Relaxed structures from a DFT study of these cases:
- Mo(C6H6)2 adsorbed on a full inhibitor layer of (dimethylamino)trimethylsilane (bound by SiMe3(NMe2) → SiC5H14N* + ½ H2; 2.0 per nm²) on bare W(110)
- the reaction Mo(C6H6)2 → C12H11Mo* + H* (by C-H scission) at a full inhibitor layer of (dimethylamino)trimethylsilane (bound by SiMe3(NMe2) → SiC5H14N* + ½ H2; 2.0 per nm²) on bare W(110)
- Mo(C6H6)2 adsorbed on a full inhibitor layer of (dimethylamino)trimethylsilane (bound by SiMe3(NMe2) → SiC5H14N* + ½ H2; 2.0 per nm²), less one molecule per cell, on bare W(110)
- the reaction Mo(C6H6)2 → C12H11Mo* + H* (by C-H scission) at a full inhibitor layer of (dimethylamino)trimethylsilane (bound by SiMe3(NMe2) → SiC5H14N* + ½ H2; 2.0 per nm²), less one molecule per cell, on bare W(110)

They can include metastable forms and reference structures, such as a clean host or a free molecule. Learned potentials proposed many of the starting structures, and made any amorphous part.

A slab (C27H54MoN3Si3W84), relaxed in r2SCAN+rVV10 with the first 42 atoms held:
172
Lattice="12.9382 0 0 -5.9863 11.47 0 0 0 30" pbc="T T F"
W 3.862 0.273 6
W 11.586 0.819 6
W 6.373 1.365 6
W 1.159 1.912 6
W 8.883 2.458 6
W 3.669 3.004 6
W -1.545 3.55 6
W 6.179 4.096 6
W 0.965 4.643 6
W 8.69 5.189 6
W 3.476 5.735 6
W -1.738 6.281 6
W 5.986 6.827 6
W 0.772 7.374 6
W 8.497 7.92 6
W 3.283 8.466 6
W -1.931 9.012 6
W 5.793 9.558 6
W 0.579 10.104 6
W -4.635 10.651 6
W 3.09 11.197 6
W 0 0 8.235
W 7.724 0.546 8.235
W 2.51 1.092 8.235
W 10.235 1.639 8.235
W 5.021 2.185 8.235
W -0.193 2.731 8.235
W 7.531 3.277 8.235
W 2.317 3.823 8.235
W 10.042 4.37 8.235
W 4.828 4.916 8.235
W -0.386 5.462 8.235
W 7.338 6.008 8.235
W 2.124 6.554 8.235
W -3.09 7.101 8.235
W 4.635 7.647 8.235
W -0.579 8.193 8.235
W 7.145 8.739 8.235
W 1.931 9.285 8.235
W -3.283 9.832 8.235
W 4.441 10.378 8.235
W -0.772 10.924 8.235
W 5.805 9.548 10.442
W 3.869 0.27 10.473
W 11.587 0.825 10.47
W 6.368 1.379 10.463
W 1.167 1.918 10.478
W 8.883 2.458 10.487
W 3.666 2.987 10.474
W -1.545 3.55 10.462
W 6.183 4.114 10.474
W 0.957 4.637 10.475
W 8.683 5.184 10.488
W 3.472 5.723 10.465
W -1.744 6.265 10.48
W 5.98 6.829 10.47
W 0.776 7.387 10.478
W 8.489 7.906 10.475
W 3.281 8.471 10.476
W -1.933 9.015 10.467
W 0.583 10.11 10.487
W -4.623 10.669 10.476
W 3.073 11.186 10.472
W 0.028 0.03 12.613
W 10.275 1.652 12.614
W 5.065 2.176 12.605
W 2.288 3.862 12.647
W 4.787 4.918 12.609
W -0.411 5.478 12.627
W 2.119 6.57 12.619
W -3.113 7.087 12.624
W 4.597 7.668 12.602
W -0.593 8.189 12.625
W 7.135 8.767 12.6
W -3.273 9.813 12.615
W 4.435 10.357 12.607
W -0.739 10.914 12.616
W 7.766 0.509 12.669
W -0.182 2.71 12.684
W 7.554 3.258 12.663
W 9.992 4.381 12.725
W 7.308 6.058 12.744
W 2.53 1.079 12.751
W 1.888 9.228 12.813
C 9.402 0.266 14.307
H 4.22 10.898 14.494
C 0.771 3.479 14.57
C 8.941 3.769 14.647
H 7.902 3.289 14.708
H 1.817 3.943 14.663
H 9.96 1.124 14.767
N 2.563 1.211 15.14
H 4.617 1.709 15.131
H 0.186 4.264 15.079
N 7.202 6.08 15.144
H 6.487 11.403 15.096
H 9.536 3.017 15.183
H 5.102 5.836 15.175
H -2.702 7.21 15.229
N 1.972 9.309 15.183
H 6.015 4.324 15.344
H 6.216 7.939 15.323
H 7.983 8.044 15.337
H 3.549 3.08 15.422
H 2.801 7.379 15.394
H 3.995 8.684 15.368
H -0.143 9.447 15.393
H -4.062 10.67 15.364
H -2.314 10.91 15.439
H 5.924 0.248 15.529
H 0.524 7.818 15.545
C 3.697 2.022 15.64
C 5.992 5.377 15.631
Si 1 1.976 15.664
Si 8.695 5.24 15.749
C 7.131 7.458 15.684
C 3.008 8.397 15.737
Si 2.323 11.032 15.664
C -3.278 11.331 15.737
C 0.689 8.87 15.797
C -0.303 0.657 15.906
C -2.86 6.468 16.02
H 11.678 1.156 16.081
H -1.917 5.919 16.109
C 6.762 0.45 16.191
H 6.938 1.53 16.158
H 3.834 1.879 16.721
H 5.905 5.46 16.721
H 12.88 0.089 16.811
H 7.112 7.449 16.785
H 2.996 8.414 16.831
H -3.322 11.38 16.835
H 0.728 8.97 16.89
H -3.034 7.006 16.959
H 4.363 10.565 17.08
H 6.499 0.171 17.217
C 3.371 10.997 17.227
H 3.504 5.085 17.271
C 1.235 2.565 17.441
H 7.595 3.798 17.509
C 8.331 4.604 17.492
H 1.052 5.508 17.499
H 9.491 0.558 17.571
H 1.977 3.351 17.576
H 0.278 2.964 17.794
H 9.262 4.206 17.91
C 3.148 5.86 17.941
H 2.877 10.446 18.033
H 1.496 1.738 18.11
C 1.758 6.101 18.069
H 7.99 5.392 18.172
H 5.137 6.452 18.592
C 4.073 6.64 18.68
C 1.291 7.115 18.941
H 0.226 7.289 19.045
C 3.607 7.659 19.549
C 2.215 7.896 19.681
H 3.26 2.717 19.925
Mo 2.612 5.704 20.145
H 4.314 8.249 20.121
H 0.835 3.209 20.246
H 1.858 8.663 20.359
C 2.954 3.5 20.609
C 1.577 3.778 20.792
H 4.983 4.05 21.155
C 3.93 4.255 21.304
C 1.175 4.812 21.674
H 0.122 5.03 21.807
C 3.527 5.289 22.186
C 2.149 5.568 22.37
H 4.272 5.877 22.708
H 1.842 6.367 23.034

A slab (C27H54MoN3Si3W84), relaxed in r2SCAN+rVV10 with the first 42 atoms held:
172
Lattice="12.9382 0 0 -5.9863 11.47 0 0 0 30" pbc="T T F"
W 3.862 0.273 6
W 11.586 0.819 6
W 6.373 1.365 6
W 1.159 1.912 6
W 8.883 2.458 6
W 3.669 3.004 6
W -1.545 3.55 6
W 6.179 4.096 6
W 0.965 4.643 6
W 8.69 5.189 6
W 3.476 5.735 6
W -1.738 6.281 6
W 5.986 6.827 6
W 0.772 7.374 6
W 8.497 7.92 6
W 3.283 8.466 6
W -1.931 9.012 6
W 5.793 9.558 6
W 0.579 10.104 6
W -4.635 10.651 6
W 3.09 11.197 6
W 0 0 8.235
W 7.724 0.546 8.235
W 2.51 1.092 8.235
W 10.235 1.639 8.235
W 5.021 2.185 8.235
W -0.193 2.731 8.235
W 7.531 3.277 8.235
W 2.317 3.823 8.235
W 10.042 4.37 8.235
W 4.828 4.916 8.235
W -0.386 5.462 8.235
W 7.338 6.008 8.235
W 2.124 6.554 8.235
W -3.09 7.101 8.235
W 4.635 7.647 8.235
W -0.579 8.193 8.235
W 7.145 8.739 8.235
W 1.931 9.285 8.235
W -3.283 9.832 8.235
W 4.441 10.378 8.235
W -0.772 10.924 8.235
W 5.805 9.548 10.442
W 3.868 0.269 10.474
W 11.586 0.824 10.469
W 6.368 1.378 10.463
W 1.167 1.918 10.478
W 8.883 2.459 10.487
W 3.667 2.987 10.473
W -1.544 3.55 10.463
W 6.184 4.114 10.474
W 0.957 4.638 10.474
W 8.683 5.184 10.489
W 3.473 5.724 10.464
W -1.744 6.265 10.48
W 5.981 6.83 10.47
W 0.776 7.387 10.478
W 8.489 7.906 10.475
W 3.281 8.471 10.477
W -1.932 9.015 10.467
W 0.583 10.11 10.487
W -4.623 10.669 10.476
W 3.072 11.185 10.471
W 0.027 0.03 12.611
W 10.274 1.651 12.613
W 5.063 2.175 12.604
W 2.29 3.863 12.642
W 4.788 4.919 12.609
W -0.409 5.475 12.631
W 2.121 6.572 12.619
W -3.112 7.086 12.623
W 4.599 7.668 12.602
W -0.591 8.188 12.625
W 7.135 8.767 12.601
W -3.273 9.814 12.617
W 4.436 10.357 12.607
W -0.74 10.914 12.618
W 7.765 0.508 12.667
W -0.183 2.709 12.681
W 7.554 3.258 12.662
W 9.991 4.381 12.725
W 7.309 6.057 12.744
W 2.525 1.08 12.755
W 1.89 9.228 12.814
C 9.4 0.269 14.306
H 4.215 10.9 14.496
C 0.765 3.516 14.554
C 8.942 3.764 14.646
H 1.815 3.975 14.647
H 7.905 3.279 14.705
H 9.957 1.125 14.769
H 12.437 0.003 15.142
N 2.545 1.236 15.146
H 4.606 1.704 15.133
H 0.185 4.309 15.059
N 7.201 6.072 15.144
H 9.538 3.012 15.18
H 5.101 5.829 15.169
H -2.708 7.202 15.247
N 1.982 9.309 15.184
H 6.013 4.315 15.332
H 6.21 7.926 15.335
H 7.977 8.038 15.338
H 3.559 3.093 15.411
H 2.844 7.394 15.398
H 4.016 8.719 15.367
H -0.134 9.414 15.399
H -4.112 10.708 15.393
H 5.899 0.211 15.519
H -2.36 10.919 15.454
C 3.691 2.036 15.639
C 5.99 5.366 15.625
H 0.559 7.797 15.554
Si 0.992 2.026 15.669
C 7.129 7.447 15.689
C 3.034 8.417 15.738
Si 2.312 11.037 15.659
Si 8.691 5.229 15.753
C 0.708 8.852 15.803
C -3.315 11.359 15.754
C -0.327 0.731 15.944
C -2.864 6.454 16.034
H 11.664 1.25 16.115
H 6.892 1.518 16.131
H -1.921 5.905 16.117
C 6.736 0.436 16.176
H 3.827 1.9 16.721
H 5.901 5.443 16.715
H 7.117 7.435 16.79
H 3.024 8.436 16.831
H -0.087 0.176 16.858
H 0.748 8.956 16.896
H -3.35 11.421 16.852
H -3.037 6.985 16.977
H 4.35 10.606 17.088
H 6.48 0.163 17.206
C 3.351 11.023 17.228
H 3.505 5.168 17.258
C 1.251 2.647 17.431
H 2.002 3.429 17.541
H 7.583 3.776 17.497
C 8.318 4.584 17.49
H 9.453 0.589 17.567
H 1.068 5.613 17.598
H 0.302 3.061 17.788
H 9.247 4.184 17.911
C 3.186 5.93 17.961
H 2.861 10.47 18.035
H 1.515 1.831 18.111
H 7.972 5.366 18.172
C 1.805 6.185 18.151
H 5.207 6.485 18.544
C 4.149 6.684 18.678
C 1.387 7.187 19.061
H 0.33 7.372 19.213
C 3.732 7.689 19.587
H 3.343 2.753 19.842
C 2.35 7.939 19.78
H 4.469 8.259 20.14
Mo 2.737 5.731 20.178
H 0.939 3.259 20.283
H 2.031 8.699 20.484
C 3.075 3.512 20.568
C 1.71 3.799 20.819
H 5.131 4.032 21.036
C 4.087 4.237 21.243
C 1.358 4.811 21.745
H 0.314 5.042 21.924
C 3.734 5.25 22.169
C 2.369 5.536 22.42
H 4.508 5.817 22.673
H 2.101 6.324 23.115

A slab (C27H54MoN3Si3W84), relaxed in r2SCAN+rVV10 with the first 42 atoms held:
172
Lattice="12.9382 0 0 -5.9863 11.47 0 0 0 30" pbc="T T F"
W 3.862 0.273 6
W 11.586 0.819 6
W 6.373 1.365 6
W 1.159 1.912 6
W 8.883 2.458 6
W 3.669 3.004 6
W -1.545 3.55 6
W 6.179 4.096 6
W 0.965 4.643 6
W 8.69 5.189 6
W 3.476 5.735 6
W -1.738 6.281 6
W 5.986 6.827 6
W 0.772 7.374 6
W 8.497 7.92 6
W 3.283 8.466 6
W -1.931 9.012 6
W 5.793 9.558 6
W 0.579 10.104 6
W -4.635 10.651 6
W 3.09 11.197 6
W 0 0 8.235
W 7.724 0.546 8.235
W 2.51 1.092 8.235
W 10.235 1.639 8.235
W 5.021 2.185 8.235
W -0.193 2.731 8.235
W 7.531 3.277 8.235
W 2.317 3.823 8.235
W 10.042 4.37 8.235
W 4.828 4.916 8.235
W -0.386 5.462 8.235
W 7.338 6.008 8.235
W 2.124 6.554 8.235
W -3.09 7.101 8.235
W 4.635 7.647 8.235
W -0.579 8.193 8.235
W 7.145 8.739 8.235
W 1.931 9.285 8.235
W -3.283 9.832 8.235
W 4.441 10.378 8.235
W -0.772 10.924 8.235
W 8.483 7.925 10.442
W 3.868 0.263 10.458
W 11.588 0.817 10.468
W 6.373 1.359 10.463
W 1.15 1.9 10.492
W 8.869 2.452 10.46
W 3.666 2.991 10.461
W -1.536 3.571 10.464
W 6.186 4.099 10.467
W 0.97 4.641 10.474
W 8.688 5.198 10.475
W 3.481 5.739 10.457
W -1.723 6.293 10.486
W 5.987 6.826 10.453
W 0.775 7.366 10.538
W 3.271 8.468 10.498
W -1.935 9.003 10.473
W 5.805 9.563 10.459
W 0.586 10.088 10.509
W -4.622 10.669 10.476
W 3.07 11.186 10.481
W 10.211 1.722 12.572
W 5.061 2.117 12.578
W 2.349 3.793 12.582
W 9.985 4.36 12.59
W 4.88 4.856 12.601
W 4.641 7.709 12.619
W 7.122 8.768 12.593
W -3.306 9.88 12.589
W 4.426 10.441 12.625
W -0.756 10.892 12.62
W 12.917 0.031 12.715
W 7.745 0.527 12.711
W 2.558 1.098 12.749
W -0.187 2.725 12.671
W 7.502 3.304 12.675
W 7.329 6.039 12.673
W 2.164 6.475 12.716
W -3.143 7.114 12.655
W -0.663 8.215 12.749
W -0.376 5.447 12.76
W 1.863 9.183 12.839
H -1.474 4.891 14.259
C 9.434 0.468 14.35
C 6.573 4.897 14.432
C 3.25 7.705 14.438
H 10.13 1.373 14.503
C -1.9 7.133 14.534
H 4.171 11.048 14.53
H 5.443 4.705 14.583
H -3.083 6.933 14.566
H 4.375 7.957 14.57
C -0.184 1.177 14.654
H 7.008 3.855 14.652
H 3.315 5.516 14.693
H 2.48 9.834 14.65
H -0.163 2.315 14.751
C -1.122 5.886 14.843
H 3.526 3.398 15.049
C 2.351 8.768 15.005
H 11.808 0.92 15.142
N 2.638 1.492 15.124
H 1.736 3.429 15.077
C 2.831 6.42 15.07
H 4.718 1.466 15.292
H -1.796 9.203 15.295
Mo 0.639 7.161 15.396
H 6.734 8.139 15.387
H -4.095 9.822 15.356
C 2.632 2.929 15.476
C -1.51 8.177 15.493
H -2.017 11.354 15.463
C 3.864 0.937 15.719
Si 1.166 0.717 15.823
H 6.482 1.28 15.848
H 0.593 11.016 15.766
H 8.587 3.153 15.866
H 9.321 5.164 15.948
H 4.989 10.11 16.002
Si 8.785 0.711 16.123
Si 6.874 5.769 16.102
C -0.676 5.512 16.151
C 6.355 7.548 16.223
C -4.467 10.402 16.204
C 6.954 0.416 16.308
H 5.272 7.647 16.257
H 5.981 3.074 16.403
H -0.389 4.49 16.373
C 2.48 6.374 16.447
C 1.907 8.735 16.366
H 10.183 2.717 16.461
H 7.54 9.932 16.521
C 9.116 2.491 16.55
H 2.653 3.074 16.564
C 8.678 5.721 16.628
H 9.061 6.744 16.681
H 3.88 1.066 16.812
C -1.075 7.842 16.787
H 1.558 9.628 16.86
H 2.513 5.429 16.978
H -3.76 10.326 17.036
C -0.681 6.524 17.134
C 2.082 7.547 17.111
H 6.763 7.969 17.147
C 4.707 10.214 17.052
N 5.792 4.978 17.236
N 3.7 11.22 17.253
H 6.636 0.364 17.355
C 5.795 3.542 17.369
H 4.361 9.23 17.4
C 0.808 1.482 17.512
H 0.507 2.53 17.452
H -0.922 8.638 17.508
H 8.805 2.732 17.569
H 8.785 5.278 17.623
H 5.62 10.449 17.62
H 4.819 3.187 17.728
H -0.027 0.933 17.959
H 6.554 3.169 18.077
H -0.316 6.318 18.133
H 1.65 1.407 18.206
H 1.802 7.522 18.157
H 5.334 6.689 18.374
C 5.442 5.611 18.491
C 3.322 11.315 18.647
H 8.572 0.635 18.807
H 4.48 5.22 18.852
H 2.888 10.37 19.016
H 10.179 0.072 19.278
H 6.183 5.424 19.288

A slab (C27H54MoN3Si3W84), relaxed in r2SCAN+rVV10 with the first 42 atoms held:
172
Lattice="12.9382 0 0 -5.9863 11.47 0 0 0 30" pbc="T T F"
W 3.862 0.273 6
W 11.586 0.819 6
W 6.373 1.365 6
W 1.159 1.912 6
W 8.883 2.458 6
W 3.669 3.004 6
W -1.545 3.55 6
W 6.179 4.096 6
W 0.965 4.643 6
W 8.69 5.189 6
W 3.476 5.735 6
W -1.738 6.281 6
W 5.986 6.827 6
W 0.772 7.374 6
W 8.497 7.92 6
W 3.283 8.466 6
W -1.931 9.012 6
W 5.793 9.558 6
W 0.579 10.104 6
W -4.635 10.651 6
W 3.09 11.197 6
W 0 0 8.235
W 7.724 0.546 8.235
W 2.51 1.092 8.235
W 10.235 1.639 8.235
W 5.021 2.185 8.235
W -0.193 2.731 8.235
W 7.531 3.277 8.235
W 2.317 3.823 8.235
W 10.042 4.37 8.235
W 4.828 4.916 8.235
W -0.386 5.462 8.235
W 7.338 6.008 8.235
W 2.124 6.554 8.235
W -3.09 7.101 8.235
W 4.635 7.647 8.235
W -0.579 8.193 8.235
W 7.145 8.739 8.235
W 1.931 9.285 8.235
W -3.283 9.832 8.235
W 4.441 10.378 8.235
W -0.772 10.924 8.235
W 5.799 9.546 10.435
W 3.867 0.269 10.471
W 11.596 0.82 10.463
W 6.371 1.382 10.455
W 1.168 1.913 10.479
W 8.892 2.463 10.471
W 3.653 2.981 10.494
W -1.528 3.583 10.475
W 6.178 4.108 10.468
W 0.959 4.637 10.495
W 8.689 5.185 10.484
W 3.46 5.723 10.47
W -1.748 6.271 10.485
W 5.973 6.821 10.456
W 0.764 7.369 10.508
W 8.486 7.899 10.469
W 3.272 8.468 10.485
W -1.935 9.008 10.462
W 0.593 10.111 10.486
W -4.623 10.666 10.479
W 3.078 11.192 10.47
W 10.306 1.663 12.586
W 5.088 2.179 12.611
W -0.175 2.688 12.647
W 7.556 3.253 12.65
W 4.79 4.892 12.615
W 2.113 6.548 12.645
W 4.583 7.665 12.594
W -0.563 8.224 12.612
W 7.103 8.75 12.577
W -3.289 9.797 12.584
W 4.435 10.35 12.611
W -0.73 10.93 12.573
W 6.95 11.431 12.61
W 7.79 0.53 12.66
W 2.345 3.815 12.666
W 9.984 4.369 12.728
W 7.263 6.047 12.698
W -3.154 7.066 12.655
W 2.538 1.059 12.82
W 1.892 9.258 12.831
W -0.422 5.451 12.876
H -1.436 6.942 13.684
C 9.513 0.362 14.265
C 1.467 2.56 14.441
H 4.286 10.946 14.467
H 10.157 1.222 14.642
H 0.364 2.821 14.609
C 8.871 3.867 14.647
H 7.83 3.39 14.68
H -3.414 7.562 14.74
H 1.982 3.48 14.833
H 4.964 0.245 15.011
H 4.902 5.489 15.022
H -2.367 9.693 14.997
H -4.153 9.833 14.988
H 6.599 11.066 14.962
N 2.869 0.194 15.089
C -0.11 5.264 15.123
N 6.951 6.023 15.081
H 1.587 6.589 15.072
H 9.426 3.12 15.23
H 7.375 8.106 15.181
H 6.008 4.127 15.337
H 5.665 7.675 15.281
N 2.007 9.631 15.275
H -0.07 9.942 15.261
C -3.226 10.241 15.413
H 6.555 1.449 15.477
H 4.229 1.761 15.51
C 5.83 5.181 15.544
H 2.881 7.709 15.488
C 4.152 0.674 15.607
C -3.3 6.898 15.628
C 6.67 7.379 15.593
Si 1.534 1.183 15.707
H -1.727 3.955 15.748
Si 8.545 5.394 15.654
C 1.102 5.798 15.651
H 0.405 8.311 15.75
H 3.994 9.033 15.688
Si 2.494 11.327 15.715
C -0.053 0.217 15.825
H -2.243 6.673 15.777
C 0.661 9.369 15.827
C 2.981 8.703 15.913
H 12.064 0.911 16.02
C -0.759 4.363 16.02
C 7.166 1.05 16.282
H -3.614 7.563 16.44
H -3.233 10.067 16.5
H 5.656 5.322 16.621
H 4.29 0.385 16.657
H 7.723 1.883 16.723
H 6.723 7.409 16.694
H 6.972 11.004 16.68
C 1.787 5.285 16.78
H 0.609 9.658 16.883
H 2.838 8.659 16.999
H 6.54 0.627 17.072
H 2.764 5.67 17.058
C -0.116 3.82 17.17
H 4.492 10.666 17.153
C 3.582 11.255 17.257
H 9.863 0.812 17.499
C 2.012 1.404 17.517
C 1.185 4.252 17.534
C 8.36 4.871 17.455
H 7.661 4.038 17.563
Mo -0.177 5.994 17.641
H 2.829 2.099 17.704
H -1.419 8.835 17.686
H -0.624 3.067 17.768
H 9.338 4.533 17.811
H 2.339 0.413 17.854
H 1.164 1.682 18.14
H 8.029 5.675 18.12
H 3.026 10.874 18.12
H -3.033 7.026 18.289
C -1.096 8.001 18.3
H 1.68 3.848 18.406
H 0.958 8.71 18.542
C -2.011 6.978 18.637
C 0.244 7.929 18.769
C -1.593 5.859 19.396
H -2.29 5.064 19.63
C 0.652 6.838 19.57
C -0.256 5.798 19.872
H 1.682 6.768 19.901
H 0.079 4.935 20.437

A slab (C27H54MoN3Si3W84), relaxed in r2SCAN+rVV10 with the first 42 atoms held:
172
Lattice="12.9382 0 0 -5.9863 11.47 0 0 0 30" pbc="T T F"
W 3.862 0.273 6
W 11.586 0.819 6
W 6.373 1.365 6
W 1.159 1.912 6
W 8.883 2.458 6
W 3.669 3.004 6
W -1.545 3.55 6
W 6.179 4.096 6
W 0.965 4.643 6
W 8.69 5.189 6
W 3.476 5.735 6
W -1.738 6.281 6
W 5.986 6.827 6
W 0.772 7.374 6
W 8.497 7.92 6
W 3.283 8.466 6
W -1.931 9.012 6
W 5.793 9.558 6
W 0.579 10.104 6
W -4.635 10.651 6
W 3.09 11.197 6
W 0 0 8.235
W 7.724 0.546 8.235
W 2.51 1.092 8.235
W 10.235 1.639 8.235
W 5.021 2.185 8.235
W -0.193 2.731 8.235
W 7.531 3.277 8.235
W 2.317 3.823 8.235
W 10.042 4.37 8.235
W 4.828 4.916 8.235
W -0.386 5.462 8.235
W 7.338 6.008 8.235
W 2.124 6.554 8.235
W -3.09 7.101 8.235
W 4.635 7.647 8.235
W -0.579 8.193 8.235
W 7.145 8.739 8.235
W 1.931 9.285 8.235
W -3.283 9.832 8.235
W 4.441 10.378 8.235
W -0.772 10.924 8.235
W 5.793 9.55 10.437
W 3.873 0.27 10.483
W 11.598 0.82 10.467
W 6.375 1.376 10.474
W 1.176 1.914 10.48
W 8.883 2.463 10.483
W 3.665 2.976 10.486
W -1.526 3.575 10.471
W 6.183 4.108 10.473
W 0.961 4.635 10.483
W 8.687 5.188 10.483
W 3.467 5.727 10.459
W -1.755 6.269 10.475
W 5.972 6.827 10.457
W 0.75 7.351 10.494
W 8.482 7.903 10.463
W 3.273 8.467 10.469
W -1.936 9.002 10.47
W 0.585 10.113 10.49
W -4.62 10.668 10.47
W 3.084 11.206 10.479
W 10.324 1.671 12.597
W 5.099 2.164 12.629
W 2.36 3.822 12.617
W 4.807 4.895 12.617
W -3.138 7.094 12.648
W 4.565 7.675 12.581
W -0.594 8.188 12.637
W 7.085 8.769 12.59
W -3.308 9.801 12.567
W -0.726 10.942 12.626
W 6.953 11.45 12.58
W 7.823 0.545 12.747
W -0.16 2.688 12.672
W 7.569 3.262 12.66
W 10.008 4.408 12.712
W 7.257 6.066 12.687
W 2.12 6.537 12.659
W 1.915 9.268 12.659
W 4.418 10.364 12.664
W 2.552 1.061 12.837
W -0.42 5.491 12.797
H 0.248 9.465 13.767
C 9.515 0.432 14.358
C 1.564 2.671 14.415
H 10.317 1.263 14.521
H 4.242 10.974 14.513
C 8.895 3.917 14.63
H 0.451 2.724 14.673
H 7.917 3.329 14.714
H 1.939 3.711 14.679
H -3.347 7.621 14.701
H 1.847 7.086 14.802
C 0.118 5.72 14.932
H 4.915 5.493 14.965
N 6.956 6.068 15.037
H -4.022 9.639 15.009
H 7.357 8.154 15.142
N 2.748 0.115 15.21
H 4.843 0.326 15.22
H 9.562 3.234 15.161
H 6.061 4.16 15.297
H 5.65 7.705 15.27
H -1.72 10.122 15.263
C 1.367 6.263 15.378
H 3.642 8.793 15.413
H -5.228 10.864 15.396
C 5.851 5.208 15.493
H 4.68 2.528 15.594
Si 8.547 5.446 15.615
C -3.278 6.925 15.573
C 6.664 7.417 15.559
C -4.202 10.548 15.6
C -1.906 11.135 15.636
H -1.503 4.476 15.678
H -2.227 6.695 15.741
Si 2.346 1.738 15.83
C -0.514 4.87 15.895
H 0.727 11.219 15.982
H 6.897 1.482 16.119
H 2.078 9.175 16.136
Si 9.07 0.368 16.229
H 5.681 9.991 16.248
C 3.919 2.571 16.378
H -3.603 7.584 16.388
C 3.146 9.097 16.351
C 7.248 0.528 16.524
C 2.064 5.785 16.517
H 3.721 3.623 16.588
H 5.659 5.349 16.567
H 10.97 1.936 16.726
H 3.057 6.159 16.747
H 6.735 7.444 16.657
H -4.099 10.286 16.663
H -1.817 11.129 16.732
N 3.676 10.34 16.879
H 0.22 1.238 17.071
C 0.132 4.409 17.075
H 3.278 8.293 17.082
H -2.03 8.835 17.065
C 9.995 1.705 17.163
H 9.417 2.627 17.189
C 5.095 10.201 17.158
C 1.261 1.439 17.331
H 4.322 2.107 17.282
Mo 0.111 6.622 17.297
H 0.275 9.725 17.311
C 1.454 4.833 17.367
C 8.341 5.015 17.442
H 7.001 0.475 17.587
H 7.685 4.154 17.594
H 5.497 11.101 17.623
H -0.381 3.717 17.733
C -1.341 8.355 17.744
H 1.64 0.574 17.882
H 9.316 4.763 17.87
C -0.029 8.857 17.878
H 5.254 9.366 17.852
H 1.285 2.287 18.011
H 7.939 5.849 18.025
H 10.147 1.384 18.197
H 1.97 4.477 18.253
H -2.761 6.835 18.383
C -1.752 7.214 18.479
C 0.897 8.208 18.724
H 1.906 8.59 18.822
C -0.841 6.581 19.353
C 0.486 7.063 19.462
H -1.143 5.695 19.901
H 1.197 6.547 20.097

A slab (C15H42N3Si3W84), relaxed in r2SCAN+rVV10 with the first 42 atoms held:
147
Lattice="12.9382 0 0 -5.9863 11.47 0 0 0 25" pbc="T T F"
W 3.862 0.273 6
W 11.586 0.819 6
W 6.373 1.365 6
W 1.159 1.912 6
W 8.883 2.458 6
W 3.669 3.004 6
W -1.545 3.55 6
W 6.179 4.096 6
W 0.965 4.643 6
W 8.69 5.189 6
W 3.476 5.735 6
W -1.738 6.281 6
W 5.986 6.827 6
W 0.772 7.374 6
W 8.497 7.92 6
W 3.283 8.466 6
W -1.931 9.012 6
W 5.793 9.558 6
W 0.579 10.104 6
W -4.635 10.651 6
W 3.09 11.197 6
W 0 0 8.235
W 7.724 0.546 8.235
W 2.51 1.092 8.235
W 10.235 1.639 8.235
W 5.021 2.185 8.235
W -0.193 2.731 8.235
W 7.531 3.277 8.235
W 2.317 3.823 8.235
W 10.042 4.37 8.235
W 4.828 4.916 8.235
W -0.386 5.462 8.235
W 7.338 6.008 8.235
W 2.124 6.554 8.235
W -3.09 7.101 8.235
W 4.635 7.647 8.235
W -0.579 8.193 8.235
W 7.145 8.739 8.235
W 1.931 9.285 8.235
W -3.283 9.832 8.235
W 4.441 10.378 8.235
W -0.772 10.924 8.235
W 5.799 9.545 10.44
W 3.865 0.277 10.49
W 11.588 0.817 10.482
W 6.367 1.378 10.476
W 1.174 1.913 10.493
W 8.881 2.455 10.496
W 3.664 2.983 10.486
W -1.546 3.546 10.461
W 6.188 4.109 10.48
W 0.958 4.64 10.47
W 8.687 5.18 10.489
W 3.48 5.731 10.454
W -1.745 6.265 10.479
W 5.983 6.824 10.465
W 0.768 7.371 10.462
W 8.492 7.902 10.47
W 3.281 8.468 10.468
W -1.938 9.018 10.464
W 0.579 10.114 10.484
W -4.624 10.67 10.474
W 3.08 11.2 10.472
W 10.293 1.638 12.636
W 5.064 2.168 12.635
W 2.338 3.872 12.619
W 4.818 4.911 12.612
W -0.408 5.468 12.61
W 2.101 6.546 12.629
W -3.097 7.084 12.627
W 4.582 7.667 12.598
W -0.579 8.196 12.623
W 7.123 8.759 12.592
W 1.892 9.233 12.636
W -3.279 9.807 12.584
W 4.406 10.344 12.647
W -0.752 10.926 12.627
W 6.936 11.453 12.594
W 7.781 0.502 12.722
W -0.198 2.703 12.678
W 7.563 3.255 12.677
W 10.008 4.384 12.727
W 7.311 6.057 12.727
W 2.494 1.087 12.845
C 9.408 0.293 14.361
C 1.546 2.809 14.411
H 4.157 10.863 14.519
H 10.113 1.146 14.656
H 0.428 2.865 14.671
H 7.93 3.296 14.742
C 8.936 3.832 14.66
H 1.886 3.872 14.656
H 5.092 5.86 15.094
N 7.19 6.133 15.102
H -2.707 7.265 15.084
H -5.303 10.246 15.067
H 9.583 3.11 15.166
H 6.202 7.99 15.219
N 2.198 0.219 15.309
H 0.082 0.423 15.295
H 7.976 8.087 15.276
H -2.917 9.765 15.337
H 6.027 4.372 15.361
H 4.771 2.211 15.454
C 5.979 5.435 15.592
C 7.109 7.517 15.612
H 0.489 10.186 15.621
H -1.791 11.096 15.615
C -5.134 11.179 15.613
H 6.263 0.459 15.717
Si 8.685 5.322 15.736
H 3.54 8.159 15.719
Si 2.316 1.905 15.841
C -2.797 10.742 15.826
C -2.869 6.563 15.915
H -1.922 6.029 16.036
Si 2.629 11.385 16.092
H 5.452 9.805 16.177
C 0.798 11.08 16.165
C 4.058 2.399 16.261
H 1.939 8.583 16.315
H 4.071 3.471 16.476
C 3.002 8.634 16.555
H 5.856 5.572 16.674
H 7.06 7.535 16.711
H -5.256 10.994 16.69
H -3.038 7.166 16.815
N 3.423 10.006 16.773
H 8.355 2.213 16.927
H -2.915 10.594 16.911
C 4.842 10.094 17.047
H 10.028 1.722 17.135
C 8.995 1.373 17.197
H 4.398 1.873 17.159
H 0.224 2.055 17.218
H 0.499 10.987 17.215
H 5.121 11.112 17.33
C 1.295 2.182 17.39
C 8.321 4.839 17.522
H 3.179 8.038 17.46
H 7.516 4.111 17.632
H 1.452 3.206 17.742
H 5.113 9.429 17.878
H 9.219 4.401 17.966
H 8.062 5.718 18.12
H 8.784 1.111 18.237
H 1.59 1.51 18.2
